Relaxed crystal structures

CsNaTe2 (P63/mmc), relaxed in r2SCAN+rVV10:
{"group": "P6_3/mmc", "cell": {"a": 5.233, "c": 14.731}, "sites": [["Cs", "2a", 0, 0, 0], ["Na", "2c", "1/3", "2/3", 0.25], ["Te", "4f", "1/3", "2/3", 0.6557]]}

Cs2NaTaTe4 (C2), relaxed in r2SCAN+rVV10:
{"group": "C2", "cell": {"a": 8.152, "b": 13.276, "c": 7.095, "beta": 114.8}, "sites": [["Ta", "2a", 0, 0, 0], ["Na", "2b", 0, 0.0219, 0.5], ["Cs", "2a", 0, 0.3618, 0], ["Cs", "2b", 0, 0.6436, 0.5], ["Te", "4c", 0.2179, 0.1168, 0.9122], ["Te", "4c", 0.1954, 0.887, 0.3168]]}

Cs2NaVTe4 (C2), relaxed in r2SCAN+rVV10:
{"group": "C2", "cell": {"a": 7.946, "b": 13.112, "c": 7.064, "beta": 114.72}, "sites": [["V", "2a", 0, 0, 0], ["Na", "2b", 0, 0.022, 0.5], ["Cs", "2a", 0, 0.3603, 0], ["Cs", "2b", 0, 0.6434, 0.5], ["Te", "4c", 0.2152, 0.1136, 0.9167], ["Te", "4c", 0.1885, 0.8879, 0.3014]]}

Cs2NaTaTe4 (I-4), relaxed in r2SCAN+rVV10:
{"group": "I-4", "cell": {"a": 8.772, "c": 9.396}, "sites": [["Ta", "2a", 0, 0, 0], ["Na", "2c", 0, 0.5, 0.25], ["Cs", "2b", 0, 0, 0.5], ["Cs", "2d", 0, 0.5, 0.75], ["Te", "8g", 0.1448, 0.2042, 0.1503]]}

NaLi2TaTe4 (P-42m), relaxed in r2SCAN:
{"group": "P-42m", "cell": {"a": 6.685, "c": 7.499}, "sites": [["Ta", "1a", 0, 0, 0], ["Na", "1c", 0, 0, 0.5], ["Li", "2e", 0.5, 0, 0], ["Te", "4n", 0.2287, 0.2287, 0.198]]}

NaLi2TaTe4 (P-42m), relaxed in r2SCAN+rVV10:
{"group": "P-42m", "cell": {"a": 6.573, "c": 7.378}, "sites": [["Ta", "1a", 0, 0, 0], ["Na", "1c", 0, 0, 0.5], ["Li", "2e", 0.5, 0, 0], ["Te", "4n", 0.2329, 0.2329, 0.2012]]}
